Relaxed point defects in GeZnNi2 (Fm-3m)

Each is one defect in a periodic cell, named by the atoms that it adds and removes. Nearby atoms may have rearranged, and its site needn't be the most stable one. Unless it was free, the lattice is the bulk crystal's, which may come from another functional.

One interstitial C atom (CGe16Ni32Zn16), relaxed in r2SCAN with the lattice free:
65
Lattice="-5.6782 5.6781 5.9495 -5.6782 -5.6783 5.9494 5.6782 -5.6783 5.9494" pbc="T T T"
Ni 1.361 -1.465 1.736
Ge -2.846 0.006 3.03
Zn -0.107 0.006 3.073
Ni -4.171 -1.572 4.44
Ni -1.521 -1.572 4.44
Ni 1.266 -1.561 4.444
Ni -4.171 1.584 4.44
Ni -4.187 -4.331 4.607
Ni -1.505 -4.331 4.607
Ge 2.832 -2.926 5.83
Ge -0.099 0.006 5.83
Zn -2.846 0.006 5.9
Zn -5.598 -2.921 5.989
Zn -0.094 -2.921 5.989
Zn -5.598 2.932 5.989
Ge -5.67 -5.672 6.115
Ge -0.021 -5.672 6.115
Ge -2.846 -2.848 6.115
Zn -2.846 -5.672 6.356
Ni 1.38 -1.446 7.137
Ni 1.468 -7.089 7.466
Ni 4.197 -7.089 7.466
Ni 1.468 -4.256 7.466
Ni 4.197 -4.256 7.466
Ni -4.262 -1.359 7.466
Ni -1.429 -1.359 7.466
Ni -4.262 1.371 7.466
Ni -1.429 1.371 7.466
Ni -1.375 -7.144 7.685
Ni -4.317 -4.201 7.685
Ni -1.375 -4.201 7.685
Zn -5.843 0.006 8.826
Ge -5.798 -2.72 8.911
Ge 0.107 -2.72 8.911
Ge -5.798 2.732 8.911
Ge -2.846 -5.672 9.036
Zn 0.094 -5.672 9.022
Zn -2.846 -2.733 9.022
Ge -2.846 0.006 8.98
Zn -2.846 2.744 9.022
C -8.524 0.006 10.214
Ni -1.279 -7.239 10.394
Ni -7.199 -4.094 10.39
Ni -4.413 -4.106 10.394
Ni -1.279 -4.106 10.394
Ni -4.424 -1.319 10.39
Ni -1.268 -1.319 10.39
Ni -4.424 1.331 10.39
Ni -9.865 -1.335 10.556
Ni -7.183 -1.335 10.556
Zn -2.846 -5.672 11.594
Ge 0.086 -5.672 11.779
Ge -2.846 -2.741 11.779
Zn -2.846 0.006 11.849
Zn -5.772 -2.746 11.938
Ge -8.524 -2.819 12.065
Ni -1.394 -7.125 13.086
Ni -4.298 -4.22 13.086
Ni -1.394 -4.22 13.086
Ge -2.846 -5.673 14.239
Zn -2.846 -8.354 14.776
Zn -5.527 -5.673 14.776
Zn -2.846 -2.991 14.776
Ge -5.572 -2.947 14.861
Ni -6.946 -4.348 16.339
